Relaxed surfaces of CaScAs (I4/mmm)

Miller indices refer to the conventional cell with roughly a = 4.2 Å, c = 15.1 Å. A slab's termination, or an adsorbate's site, needn't be the most stable one. Unless it was free, the lattice is the bulk crystal's, which may come from another functional.

A (001) slab (4 As, 4 Ca and 4 Sc atoms, net moment 2.3 μB), relaxed in PBEsol:
12
Lattice="4.2481 0 0 0 4.2481 0 0 0 28.0376" pbc="T T F"
Ca 0 0 7.504
As 2.124 2.124 8.27
Sc 2.124 0 10.173
Sc 0 2.124 10.173
As 2.124 2.124 12.121
Ca 0 0 12.875
Ca 2.124 2.124 15.162
As 0 0 15.917
Sc 2.124 0 17.865
Sc 0 2.124 17.865
As 0 0 19.768
Ca 2.124 2.124 20.534

A (112) slab (8 As, 8 Ca and 8 Sc atoms, net moment 7.6 μB), relaxed in PBEsol:
24
Lattice="6.0077 0 0 0 8.2161 0 0 0 24.7962" pbc="T T F"
As 0 0.658 7.676
Ca 3.004 1.38 7.775
Sc 1.484 6.622 8.216
Sc 4.524 6.622 8.216
Ca 0 3.483 8.611
As 3.004 4.265 8.848
As 3.004 7.799 10.316
Ca 0 0.304 10.625
Sc 1.508 5.47 11
Sc 4.5 5.47 11
Ca 3.004 2.436 11.387
As 0 3.15 11.681
As 0 6.693 13.115
Ca 3.004 7.407 13.409
Sc 1.508 4.373 13.796
Sc 4.5 4.373 13.796
Ca 0 1.323 14.171
As 3.004 2.044 14.48
As 3.004 5.578 15.948
Ca 0 6.36 16.185
Sc 1.484 3.221 16.58
Sc 4.524 3.221 16.58
Ca 3.004 0.247 17.021
As 0 0.969 17.12

A (100) slab (10 As, 10 Ca and 10 Sc atoms, net moment 7.3 μB), relaxed in PBEsol:
30
Lattice="4.2481 0 0 0 15.2946 0 0 0 23.5161" pbc="T T F"
Sc 0 0 7.359
Sc 0 7.647 7.443
Ca 2.124 4.85 7.456
Ca 2.124 10.444 7.456
As 2.124 1.856 7.633
As 2.124 13.439 7.633
Sc 2.124 0 9.646
Ca 0 2.656 9.582
As 0 5.731 9.582
Sc 2.124 7.647 9.597
As 0 9.564 9.582
Ca 0 12.638 9.582
Sc 0 0 11.758
As 2.124 1.904 11.758
Ca 2.124 4.965 11.758
Sc 0 7.647 11.758
Ca 2.124 10.33 11.758
As 2.124 13.391 11.758
Sc 2.124 0 13.871
Ca 0 2.656 13.935
As 0 5.731 13.935
Sc 2.124 7.647 13.919
As 0 9.564 13.935
Ca 0 12.638 13.935
As 2.124 1.856 15.883
As 2.124 13.439 15.883
Ca 2.124 4.85 16.06
Sc 0 7.647 16.073
Ca 2.124 10.444 16.06
Sc 0 0 16.157

A (101) slab (6 As, 6 Ca and 6 Sc atoms, net moment 4.5 μB), relaxed in PBEsol with the first 6 atoms held:
18
Lattice="4.2481 0 0 -2.124 7.9368 0 0 0 26.5807" pbc="T T F"
Sc 0 6.8 11.603
Ca 0 1.45 12.322
As 0 4.377 13.135
Sc 2.124 6.232 13.65
As 2.124 0.149 14.165
Ca 2.124 3.076 14.978
Sc 0 7.809 7.575
Ca 0 2.588 8.192
As 0 5.521 9.111
Sc 2.124 7.315 9.567
As 2.124 1.277 10.03
Ca 2.124 4.205 10.869
Sc 0 5.628 15.719
Ca 0 0.306 16.377
As 0 3.239 17.28
Sc 2.124 5.239 17.941
As 0 7.004 18.112
Ca 2.124 1.871 18.865

A (213) slab (24 As, 24 Ca and 24 Sc atoms, net moment 17.5 μB), relaxed in PBEsol:
72
Lattice="9.4989 0 0 -1.8998 16.322 0 0 0 25.7962" pbc="T T F"
Ca 7.691 4.595 7.556
Sc -0.111 1.568 7.686
Ca 0.034 15.001 7.738
Sc 2.869 1.823 8.382
As 2.756 16.068 8.362
As 3.732 8.192 8.477
As 0.946 3.887 8.559
Sc 1.657 9.944 8.612
As 0.157 12.272 8.85
Ca 3.681 5.257 8.999
Sc 5.792 2.14 9.098
Ca 6.558 7.74 9.332
Ca 5.639 15.651 9.333
Ca 2.83 13.292 9.406
Sc 4.656 10.435 9.483
As 0.92 0.428 10.007
Sc 7.705 10.871 10.088
Sc 8.527 2.604 10.244
As -0.085 8.712 10.231
As 6.647 4.754 10.34
As 5.682 12.873 10.509
Ca 0.013 5.827 10.828
Sc 1.885 2.943 10.983
Ca -0.937 13.954 11.147
Ca 3.796 0.1 11.166
Ca 2.835 8.303 11.274
Sc 0.955 11.15 11.322
As 6.625 1.166 11.73
Sc 4.758 3.298 11.775
As 5.722 9.373 11.852
As 2.847 5.406 12.05
Sc 3.833 11.473 12.194
As 1.912 13.589 12.351
Ca 5.743 6.485 12.773
Ca -0.022 0.801 12.927
Sc 7.555 3.679 12.868
Sc 6.693 11.78 12.928
Ca 4.772 14.657 12.87
Ca -0.993 8.974 13.023
As 2.838 1.87 13.445
Sc 0.916 3.985 13.602
As 1.902 10.052 13.747
As 8.526 6.085 13.944
Sc -0.008 12.16 14.022
As 7.624 14.292 14.066
Sc 3.794 4.309 14.474
Ca 1.915 7.155 14.522
Ca 5.687 1.505 14.65
Ca 0.953 15.358 14.63
Sc 2.865 12.515 14.813
Ca 4.736 9.631 14.969
As 8.566 2.585 15.287
As 7.601 10.705 15.456
As 4.834 6.746 15.565
Sc 5.722 12.854 15.552
Sc 6.543 4.587 15.709
As 3.83 15.03 15.789
Sc 0.094 5.023 16.313
Ca 1.92 2.166 16.39
Ca 7.69 7.718 16.464
Ca 6.71 16.13 16.463
Sc -1.043 13.318 16.698
Ca 1.069 10.201 16.797
As 4.593 3.187 16.946
Sc 3.093 5.514 17.184
As 3.803 11.571 17.237
As 1.017 7.266 17.32
Sc 1.88 13.635 17.414
As 0.094 15.712 17.435
Ca 4.716 0.457 18.058
Sc 4.86 13.89 18.111
Ca 6.557 10.863 18.241

A (312) slab (16 As, 16 Ca and 16 Sc atoms, net moment 13.1 μB), relaxed in PBEsol:
48
Lattice="8.2161 0 0 3.8233 12.695 0 0 0 24.9388" pbc="T T F"
As 8.949 2.964 7.744
Ca 7.485 9.69 7.728
Sc 7.984 0.421 7.873
Sc 5.536 6.8 7.982
Ca 3.456 3.902 8.109
As 10.212 10.817 8.226
Ca 8.577 5.744 8.88
Sc 4.244 9.409 8.907
As 5.686 11.804 8.933
Sc 6.676 3.074 9.093
Ca 4.646 0.209 9.314
As 3.175 6.756 9.435
As 6.71 8.027 10.143
Ca 1.434 1.858 10.378
Sc 5.482 5.449 10.548
Sc 11.51 11.746 10.524
Ca 9.553 8.993 10.632
As 4.281 2.877 10.81
As 7.809 4.119 11.52
Ca 6.323 10.693 11.585
Sc 4.36 7.961 11.719
Sc 6.601 1.569 11.778
Ca 2.435 5.108 11.989
As 9.161 11.728 12.117
As 0.682 0.207 12.822
Ca 7.408 6.827 12.95
Sc 5.483 3.974 13.22
Sc 3.242 10.366 13.161
Ca 3.52 1.242 13.354
As 10.25 7.816 13.419
As 5.562 9.058 14.129
Ca 8.506 2.942 14.306
Sc 6.549 0.189 14.415
Sc 4.361 6.486 14.391
Ca 8.409 10.077 14.56
As 3.133 3.908 14.796
As 6.668 5.179 15.503
Ca 5.197 11.726 15.625
Sc 3.167 8.861 15.846
As 4.157 0.131 16.005
Sc 5.599 2.526 16.031
Ca 9.482 6.191 16.059
As 7.847 1.118 16.713
Ca 6.387 8.032 16.83
Sc 4.307 5.135 16.957
Sc 10.075 11.514 17.066
Ca 2.358 2.245 17.211
As 9.11 8.971 17.195

A (111) slab (14 As, 14 Ca and 14 Sc atoms, net moment 12 μB), relaxed in PBEsol:
42
Lattice="6.0077 0 0 -3.0038 15.5868 0 0 0 25.3363" pbc="T T F"
Sc 3.074 0.239 7.776
As 3.074 9.968 8.047
Ca 0.07 10.617 8.017
Ca 3.074 12.978 8.461
As 0.07 13.426 8.72
Sc -1.453 7.844 8.994
Sc 1.595 7.844 8.995
Ca 0.072 2.539 9.406
As 3.076 2.056 9.601
Ca 3.075 4.907 10
As 0.072 5.66 10.035
Sc -1.383 15.295 10.412
Sc 1.525 15.295 10.411
As 0.072 9.358 10.844
Ca 3.075 10.145 11.007
Ca 0.071 12.332 11.428
As 3.075 13.145 11.524
Sc 1.571 7.218 11.973
Sc 4.581 7.218 11.972
As 0.071 1.278 12.254
Ca 3.075 2.076 12.554
Ca 0.071 4.27 12.782
As 3.075 5.068 13.082
Sc -1.427 14.715 13.365
Sc 1.571 14.715 13.363
As 3.075 8.788 13.813
Ca 0.071 9.601 13.908
Ca 3.075 11.788 14.33
As 0.072 12.575 14.492
Sc 1.525 6.639 14.925
Sc 4.625 6.638 14.924
As 3.075 0.687 15.301
Ca 0.072 1.439 15.336
As 0.073 4.29 15.735
Ca 3.075 3.807 15.93
Sc -1.453 14.089 16.342
Sc 1.595 14.089 16.342
As 0.07 8.507 16.616
Ca 3.074 8.955 16.875
Ca 0.07 11.316 17.32
As 3.074 11.965 17.29
Sc 0.07 6.107 17.561

A (101) slab (12 As, 12 Ca and 12 Sc atoms, net moment 9.2 μB), relaxed in PBEsol:
36
Lattice="4.2481 0 0 0 15.8736 0 0 0 27.2993" pbc="T T F"
Sc 2.124 15.735 7.577
Ca 0 2.588 8.195
Ca 2.124 10.591 8.397
As 2.124 13.441 9.127
As 0 5.434 9.161
Sc 2.124 7.189 9.318
Sc 0 15.236 9.564
As 2.124 1.261 10.028
As 0 9.213 9.976
Ca 2.124 4.192 10.863
Ca 0 12.15 10.949
Sc 0 6.814 11.544
Sc 2.124 14.739 11.604
Ca 2.124 9.373 12.234
Ca 0 1.442 12.306
As 0 4.382 13.148
As 2.124 12.313 13.189
Sc 2.124 6.233 13.627
Sc 0 14.167 13.672
As 0 8.087 14.11
As 2.124 0.145 14.152
Ca 2.124 3.084 14.993
Ca 0 11.027 15.066
Sc 0 5.661 15.695
Sc 2.124 13.585 15.755
Ca 0 0.334 16.436
Ca 2.124 8.249 16.351
As 0 3.265 17.271
As 2.124 11.187 17.323
Sc 2.124 5.164 17.736
Sc 0 13.211 17.982
As 2.124 14.966 18.138
As 0 6.959 18.173
Ca 0 9.809 18.903
Ca 2.124 1.939 19.105
Sc 0 4.665 19.723

A (301) slab (16 As, 16 Ca and 16 Sc atoms, net moment 10.2 μB), relaxed in PBEsol with the first 18 atoms held:
48
Lattice="4.2481 0 0 -2.124 23.0401 0 0 0 26.0199" pbc="T T F"
Ca 2.124 19.975 10.965
Sc 0 22.648 11.212
Ca 0 2.282 11.46
As 0 5.307 11.74
Sc 2.124 7.223 11.917
As 0 9.14 12.095
Ca 0 12.164 12.375
Sc 2.124 14.838 12.622
Ca 0 17.512 12.87
As 0 20.536 13.15
Sc 2.124 22.453 13.327
As 2.124 1.329 13.505
Ca 2.124 4.354 13.785
Sc 0 7.027 14.032
Ca 2.124 9.701 14.28
As 2.124 12.726 14.56
Sc 0 14.642 14.737
As 2.124 16.559 14.915
As 0 6.017 7.545
Sc 2.124 7.786 7.513
As 0 9.578 8.069
Ca 0 12.501 8.083
Sc 2.124 15.272 8.322
Ca 0 18.041 8.591
Sc 2.124 22.853 8.954
Ca 2.124 4.632 9.076
As 0 20.968 9.075
As 2.124 1.615 9.412
Sc 0 7.396 9.787
Ca 2.124 10.117 10.03
As 2.124 13.173 10.271
Sc 0 15.06 10.469
As 2.124 16.958 10.627
Ca 2.124 19.606 15.248
Sc 0 22.255 15.425
Ca 0 1.847 15.75
As 0 4.887 16.024
Sc 2.124 6.788 16.162
As 0 8.672 16.315
Ca 0 11.754 16.602
Sc 2.124 14.442 16.876
Ca 0 17.214 17.139
As 0 20.217 17.26
As 2.124 0.862 17.612
Sc 2.124 22.034 17.711
Ca 2.124 3.829 18.066
Sc 0 6.613 18.312
Ca 2.124 9.352 18.493

A (301) slab (16 As, 16 Ca and 16 Sc atoms, net moment 12 μB), relaxed in PBEsol with the first 18 atoms held:
48
Lattice="4.2481 0 0 -2.124 23.0401 0 0 0 26.0524" pbc="T T F"
Sc 0 15.034 11.035
As 2.124 16.95 11.212
Ca 2.124 19.975 11.492
Sc 0 22.648 11.74
Ca 0 2.282 11.988
As 0 5.307 12.268
Sc 2.124 7.223 12.445
As 0 9.14 12.622
Ca 0 12.164 12.902
Sc 2.124 14.838 13.15
Ca 0 17.512 13.397
As 0 20.536 13.678
Sc 2.124 22.453 13.855
As 2.124 1.329 14.032
Ca 2.124 4.354 14.312
Sc 0 7.027 14.56
Ca 2.124 9.701 14.807
As 2.124 12.726 15.088
Sc 0 22.962 7.586
Ca 0 2.726 7.723
Sc 2.124 7.613 8.06
As 0 5.736 8.168
As 0 9.438 8.501
Ca 0 12.447 8.621
Sc 2.124 15.229 8.896
Ca 0 17.977 9.149
As 0 20.978 9.507
Sc 2.124 22.816 9.636
As 2.124 1.718 9.769
Ca 2.124 4.766 10.029
Sc 0 7.411 10.337
Ca 2.124 10.062 10.517
As 2.124 13.123 10.815
Sc 0 14.644 15.289
As 2.124 16.549 15.499
Ca 2.124 19.605 15.782
Sc 0 22.256 15.958
Ca 0 1.844 16.21
As 0 4.914 16.546
As 0 8.751 16.7
Sc 2.124 6.999 16.845
Ca 0 11.683 17.151
Sc 2.124 14.443 17.423
Ca 0 17.23 17.69
As 0 20.235 17.799
As 2.124 0.908 18.121
Sc 2.124 22.056 18.22
Ca 2.124 3.823 18.343

A (314) slab (18 As, 18 Ca and 18 Sc atoms, net moment 10.5 μB), relaxed in PBEsol with the first 24 atoms held:
54
Lattice="8.2161 0 0 2.1964 13.2528 0 0 0 26.6873" pbc="T T F"
Ca 4.619 12.851 11.312
Sc 5.471 1.136 11.569
As 4.228 6.108 11.564
Sc 6.569 7.762 11.569
As 8.909 9.417 11.573
Ca 8.519 2.673 11.825
Ca 3.52 8.948 12.58
As 3.13 2.205 12.832
Sc 5.471 3.859 12.836
As 7.811 5.514 12.84
Sc 6.569 10.486 12.836
Ca 9.617 12.023 13.092
Ca 2.422 5.045 13.847
As 6.713 1.611 14.108
Sc 5.471 6.583 14.103
As 4.228 11.554 14.099
Sc 6.569 13.209 14.103
Ca 8.519 8.12 14.36
Ca 1.324 1.142 15.114
Sc 4.372 2.68 15.371
As 3.13 7.651 15.367
Sc 5.471 9.306 15.371
As 7.811 10.961 15.375
Ca 7.421 4.217 15.627
Ca 5.547 11.28 7.63
Sc 8.773 12.702 7.902
Ca 1.384 1.167 8.095
Ca 4.618 7.431 8.737
As 4.29 0.665 9.006
Sc 6.618 2.304 8.986
Sc 7.679 9.005 9.005
As 0.683 3.845 9.167
Ca 2.508 10.442 9.372
Ca 3.523 3.527 10.011
Sc 6.685 5.059 10.222
As 7.789 0.068 10.335
As 5.368 10.01 10.356
Sc 7.665 11.678 10.358
Ca 1.391 6.546 10.456
Ca 2.4 10.552 16.307
As 2.017 3.811 16.522
Sc 5.483 12.058 16.595
As 6.649 7.111 16.691
Sc 4.36 5.266 16.818
Ca 6.317 0.401 17.246
As 3.137 13.145 17.639
Ca 1.316 6.651 17.668
As 5.448 3.09 17.775
Sc 4.297 8.245 17.873
Sc 3.142 1.605 18.022
Ca 7.514 9.919 18.337
As 2.137 9.241 18.948
Sc 4.074 11.218 19.12
As 6.418 12.548 19.059
